Relaxed structures from a DFT study of the aqueous equilibrium [VOF2(OH)(H2O)2] ⇌ [VO2F2]⁻ + 2 H2O + H⁺

They can include metastable forms and fragments. Learned potentials proposed many of the starting structures.

A dissolved species (2 F, 5 H, 4 O and 1 V atoms, singlet), relaxed in B3LYP-D4 in a continuum of water:
12
pbc="F F F"
V 0.005 -0.617 0.741
F -1.654 0.115 0.755
F 1.569 -0.929 -0.121
O -0.704 -1.147 -1.234
O 0.673 0.269 2.133
O -0.268 -2.016 1.401
O 0.381 1.487 -0.335
H -1.451 -0.61 -1.547
H -0.024 -1.096 -1.927
H 0.908 1.187 1.9
H 0.992 1.454 -1.088
H -0.426 1.902 -0.678

A dissolved species (2 F, 3 H, 3 O and 1 V atoms, singlet), relaxed in B3LYP-D4 in a continuum of water:
9
pbc="F F F"
V 0.361 -0.153 -0.217
F -0.739 -1.561 -0.056
F 0.915 1.245 0.761
O 0.349 0.295 -1.714
O 1.846 -1.088 -0.025
O -1.514 0.793 0.355
H -1.451 1.47 1.05
H 2.463 -1.192 -0.772
H -2.23 0.191 0.617

A dissolved species (2 F, 1 H, 2 O and 1 V atoms, singlet), relaxed in B3LYP-D4 in a continuum of water:
6
pbc="F F F"
V 0.018 0.257 -0.309
F -1.08 1.621 -0.288
F 0.116 -0.43 -1.917
O 1.44 0.747 0.113
O -0.513 -0.948 0.819
H 0.019 -1.247 1.583

A dissolved species (2 F, 3 H, 3 O and 1 V atoms, singlet), relaxed in B3LYP-D4 in a continuum of water:
9
pbc="F F F"
V -0.111 -0.048 -0.771
F -1.096 1.454 -0.641
F 0.627 0.595 -2.27
O -0.689 -0.061 1.263
O 1.362 -0.824 -0.156
O -1.016 -1.228 -1.262
H -0.049 -0.398 1.913
H -1.039 0.778 1.608
H 2.011 -0.268 0.316

A dissolved species (2 F, 5 H, 4 O and 1 V atoms, singlet), relaxed in B3LYP-D4 in a continuum of water:
12
pbc="F F F"
V 0.63 0.798 -0.212
F 0.104 1.582 -1.736
F 1.468 -0.539 -1.121
O 0.856 -0.678 1.31
O 1.828 1.703 0.248
O -1.277 -0.677 -0.723
O -0.665 1.426 0.859
H 0.099 -0.797 1.91
H 1.09 -1.561 0.976
H -1.595 -0.55 -1.631
H -1.048 -1.618 -0.67
H -1.49 0.911 0.79

A dissolved species (2 F, 3 H, 3 O and 1 V atoms, singlet), relaxed in B3LYP-D4 in a continuum of water:
9
pbc="F F F"
V -0.923 0.226 -0.398
F -1.397 -1.394 0.108
F -0.958 1.511 0.808
O 0.419 0.293 -1.538
O -2.1 0.633 -1.352
O 0.841 -0.395 1.144
H 1.27 0.065 -1.114
H 1.511 0.274 1.357
H 1.337 -1.214 0.985

A dissolved species with 12 outer waters (2 F, 29 H, 16 O and 1 V atoms, singlet), relaxed in B3LYP-D4 in a continuum of water:
48
pbc="F F F"
V 0.411 -0.063 1.613
F -1.397 0.311 1.395
F 2.156 -0.237 1.065
O 0.025 -1.157 -0.137
O 0.671 1.239 2.761
O 0.324 -1.309 2.574
O 0.607 1.619 -0.081
H -0.661 -0.781 -0.757
H 0.811 -1.407 -0.708
H 0.668 2.195 2.438
H 1.203 1.312 -0.81
H -0.228 1.879 -0.53
O 1.987 -1.997 -1.725
H 2.681 -2.27 -1.08
H 1.531 -2.826 -2.018
O 0.544 -4.27 -2.248
H 0.01 -4.208 -1.414
H -0.097 -4.172 -2.968
O -0.674 -3.882 0.166
H -0.481 -2.922 0.185
H -1.655 -3.934 0.253
O 0.558 3.663 1.727
H 1.261 4.323 1.946
H 0.805 3.242 0.877
O 2.21 0.739 -2.122
H 1.892 1.029 -2.99
H 2.126 -0.24 -2.13
O -3.422 -3.804 0.496
H -3.941 -4.171 -0.236
H -3.514 -2.821 0.408
O -2.193 2.974 1.461
H -2.011 2.024 1.598
H -1.328 3.397 1.643
O -1.822 2.45 -1.197
H -1.811 3.224 -1.779
H -2.092 2.771 -0.3
O -3.543 -1.079 0.268
H -3.124 -0.866 -0.594
H -2.91 -0.686 0.898
O 3.682 -2.403 0.402
H 4.612 -2.15 0.293
H 3.244 -1.612 0.777
O -1.872 -0.215 -1.781
H -1.903 0.769 -1.697
H -1.791 -0.409 -2.727
O 2.466 5.501 2.429
H 2.663 6.145 1.73
H 3.322 5.087 2.625

A dissolved species with 12 outer waters (2 F, 29 H, 16 O and 1 V atoms, singlet), relaxed in B3LYP-D4 in a continuum of water:
48
pbc="F F F"
V -0.056 0.487 1.803
F -1.679 1.119 1.276
F 1.715 0.123 1.576
O -0.167 -0.368 -0.134
O 0.09 1.562 3.179
O -0.49 -0.878 2.515
O 0.636 2.305 0.551
H -0.813 0.043 -0.762
H 0.688 -0.518 -0.627
H 0.085 2.569 3.058
H 1.419 2.115 -0.021
H -0.052 2.664 -0.054
O -1.39 3.222 -1.096
H -1.174 3.737 -1.887
H -1.724 2.346 -1.417
O 2.131 -0.865 -1.398
H 1.993 -1.323 -2.263
H 2.505 -1.558 -0.802
O 2.693 -4.477 -2.091
H 2.775 -4.013 -1.223
H 2.06 -5.194 -1.936
O -2.081 0.677 -1.756
H -2.097 0.387 -2.68
H -2.876 0.266 -1.32
O -2.144 4.517 1.222
H -1.929 4.08 0.364
H -2.328 5.441 0.997
O 0.88 -3.328 1.976
H 0.214 -3.928 1.604
H 0.393 -2.499 2.156
O -0.083 4.174 2.973
H -0.831 4.34 2.341
H -0.389 4.518 3.826
O 2.82 1.743 -1.019
H 2.816 2.211 -1.867
H 2.646 0.796 -1.244
O 2.911 -2.954 0.204
H 3.743 -2.956 0.7
H 2.192 -3.086 0.874
O -4.095 -0.444 -0.366
H -4.73 -0.98 -0.866
H -3.657 -1.076 0.257
O -2.844 -2.168 1.395
H -2.05 -1.751 1.782
H -2.505 -2.938 0.913
O 1.819 -2.399 -3.659
H 2.074 -3.218 -3.166
H 0.885 -2.521 -3.886

A dissolved species (2 F, 2 O and 1 V atoms, charge -1, singlet), relaxed in B3LYP-D4 in a continuum of water:
5
pbc="F F F"
V 0.021 -0.029 0.025
F -0.24 1.691 0.47
F -0.703 -0.321 -1.593
O -0.681 -0.991 1.117
O 1.603 -0.35 -0.018

A dissolved species (2 F, 2 H, 3 O and 1 V atoms, charge -1, singlet), relaxed in B3LYP-D4 in a continuum of water:
8
pbc="F F F"
V -0.325 -0.503 -0.533
F -0.59 -1.932 -1.652
F 0.974 -1.472 0.354
O 0.07 0.663 -1.588
O -1.827 -0.273 0.039
O 0.34 0.851 1.148
H 1.309 0.896 1.206
H 0.05 1.77 1.027

A dissolved species (2 F, 4 H, 4 O and 1 V atoms, charge -1, singlet), relaxed in B3LYP-D4 in a continuum of water:
11
pbc="F F F"
V 0.48 -1.057 0.241
F -0.766 -1.288 -1.112
F 1.257 0.2 1.361
O -0.036 -2.15 1.322
O 0.771 0.925 -1.195
O -1.377 0.407 0.885
O 1.8 -1.705 -0.447
H 0.846 1.719 -0.642
H -0.033 1.064 -1.72
H -1.913 0.63 0.108
H -1.029 1.256 1.198

A dissolved species (2 F, 2 H, 3 O and 1 V atoms, charge -1, singlet), relaxed in B3LYP-D4 in a continuum of water:
8
pbc="F F F"
V 0.469 0.433 -0.488
F -1.205 1.197 -0.629
F 1.073 1.549 -1.811
O 0.784 -1.023 -1.13
O 1.514 0.772 0.708
O -0.753 -0.603 1.115
H -0.293 -1.378 1.476
H -1.589 -0.947 0.76

A dissolved species with 12 outer waters (2 F, 24 H, 14 O and 1 V atoms, charge -1, singlet), relaxed in B3LYP-D4 in a continuum of water:
41
pbc="F F F"
V -1.198 1.799 0.563
F -1.967 3.388 0.873
F -1.235 1.428 -1.197
O -1.995 0.647 1.362
O 0.337 1.817 1.069
O -0.991 -3.19 1.517
H -0.197 -2.998 0.971
H -0.933 -2.521 2.238
O 1.758 -0.426 2.001
H 1.54 -1.109 1.32
H 1.32 0.39 1.675
O 2.191 2.756 -0.973
H 1.621 2.513 -0.219
H 2.54 1.89 -1.301
O 3.111 0.293 -1.813
H 3.493 0.009 -0.949
H 2.281 -0.208 -1.917
O 1.195 -2.286 0.06
H 1.972 -2.79 -0.224
H 0.937 -1.724 -0.717
O 0.42 -0.741 -2.045
H -0.34 -1.301 -2.347
H -0.009 0.079 -1.743
O -2.803 -1.816 -0.032
H -2.198 -2.372 0.523
H -2.645 -0.913 0.299
O 4.205 -0.18 0.692
H 3.402 -0.253 1.261
H 4.676 -1.017 0.818
O -1.855 -2.143 -2.577
H -1.754 -3.098 -2.708
H -2.232 -2.046 -1.664
O -0.725 -1.029 3.287
H 0.201 -0.842 3.023
H -1.243 -0.424 2.717
O 0.24 3.38 -2.843
H 0.97 3.198 -2.203
H -0.468 2.788 -2.54
O -4.81 3.304 1.196
H -4.966 2.382 1.451
H -3.843 3.363 1.094

A dissolved species with 12 outer waters (2 F, 24 H, 14 O and 1 V atoms, charge -1, singlet), relaxed in B3LYP-D4 in a continuum of water:
41
pbc="F F F"
V 1.346 -1.171 1.671
F 1.94 -0.962 3.333
F 2.11 0.012 0.589
O -0.275 -0.978 1.631
O 1.694 -2.658 1.152
O 1.177 2.619 2.778
H 0.369 2.128 3.066
H 1.178 3.433 3.302
O -0.692 5.409 -0.219
H -0.256 4.525 -0.079
H -1.582 5.313 0.153
O -1.248 0.907 -0.273
H -2.103 1.241 0.04
H -0.95 0.293 0.431
O -1.672 -2.994 0.258
H -2.524 -3.148 0.692
H -1.218 -2.331 0.824
O 4.487 -3.258 0.507
H 4.342 -3.567 -0.415
H 3.589 -3.037 0.817
O 1.272 -3.25 -1.601
H 1.316 -3.085 -0.637
H 0.541 -3.876 -1.711
O -4.479 -1.133 -2.848
H -3.556 -1.184 -2.494
H -5.025 -0.915 -2.079
O 0.566 3.031 0.102
H 0.818 2.918 1.049
H -0.062 2.295 -0.072
O -0.759 6.046 -2.905
H -0.755 5.785 -1.952
H -1.015 5.241 -3.378
O -1.888 -1.296 -1.946
H -1.847 -1.967 -1.226
H -1.659 -0.461 -1.484
O -1.056 1.116 3.403
H -1.852 1.544 3.053
H -0.891 0.364 2.797
O 3.85 -4.068 -2.115
H 2.892 -3.851 -2.004
H 3.879 -5.032 -2.211

A dissolved species with 12 outer waters (2 F, 28 H, 16 O and 1 V atoms, charge -1, singlet), relaxed in B3LYP-D4 in a continuum of water:
47
pbc="F F F"
V 0.072 -0.483 -1.173
F -1.714 -0.861 -1.589
F 1.424 0.723 -0.724
O 0.213 -1.512 0.108
O -0.458 1.339 -2.422
O -1.036 1.024 0.433
O 0.783 -1.234 -2.401
H -0.27 2.158 -1.901
H -1.415 1.425 -2.671
H -2.006 0.984 0.327
H -0.793 1.94 0.174
O 2.551 3.085 2.583
H 2.635 2.139 2.282
H 1.741 3.11 3.114
O 2.193 4.294 0.168
H 2.263 5.254 0.283
H 2.324 3.911 1.074
O -3.688 0.558 -0.556
H -4.493 0.137 -0.22
H -3.122 -0.166 -0.905
O -2.074 -2.495 1.353
H -1.288 -2.076 0.934
H -2.02 -2.236 2.285
O -3.102 1.747 -2.998
H -3.274 2.7 -3.043
H -3.499 1.453 -2.148
O -0.211 3.432 -0.69
H -0.807 4.189 -0.786
H 0.66 3.799 -0.381
O -1.373 -5.127 0.916
H -1.689 -4.218 1.147
H -1.33 -5.599 1.761
O 1.13 1.304 -4.71
H 0.563 1.332 -3.905
H 0.971 2.151 -5.15
O 2.85 0.594 1.589
H 2.355 -0.105 2.081
H 2.38 0.646 0.729
O 1.241 -1.367 2.697
H 0.771 -1.394 1.835
H 1.703 -2.236 2.732
O 2.47 -3.866 2.491
H 2.122 -4.524 3.111
H 2.001 -4.045 1.635
O 1.119 -4.124 0.124
H 0.848 -3.18 0.041
H 0.281 -4.579 0.372

A dissolved species with 12 outer waters (2 F, 28 H, 16 O and 1 V atoms, charge -1, singlet), relaxed in B3LYP-D4 in a continuum of water:
47
pbc="F F F"
V 1.014 -0.814 -0.242
F -0.329 -1.086 -1.466
F 2.048 0.335 0.748
O 0.392 -1.705 0.998
O 1.385 0.854 -1.77
O -0.629 0.946 0.338
O 2.179 -1.745 -0.892
H 1.772 1.666 -1.356
H 0.514 1.145 -2.115
H -0.951 1.291 -0.527
H -0.173 1.712 0.764
O -1.241 1.727 -2.229
H -1.981 1.14 -2.538
H -1.502 2.633 -2.451
O 1.402 -4.208 1.523
H 0.867 -4.538 2.26
H 1.037 -3.31 1.34
O -3.416 -2.222 -1.49
H -3.031 -2.229 -0.574
H -4.333 -2.517 -1.38
O -2.357 -2.27 1.023
H -1.381 -2.184 0.966
H -2.622 -1.424 1.447
O -0.213 -0.568 3.477
H -1.096 -0.219 3.234
H 0.082 -1.004 2.647
O 2.252 -1.987 -3.714
H 2.22 -1.902 -2.738
H 1.888 -1.148 -4.034
O -3.211 0.038 -3.01
H -4.087 0.451 -3.009
H -3.3 -0.757 -2.422
O 4.718 -0.614 -1.436
H 4.738 -0.561 -2.403
H 3.835 -0.99 -1.237
O 1.358 1.64 3.776
H 1.134 2.035 4.632
H 0.787 0.83 3.705
O 0.65 3.046 1.584
H 0.923 2.608 2.435
H 0.101 3.803 1.835
O -2.542 0.277 2.129
H -3.242 0.939 2.23
H -1.928 0.62 1.428
O 2.349 3.137 -0.59
H 1.771 3.193 0.208
H 2.15 3.935 -1.103
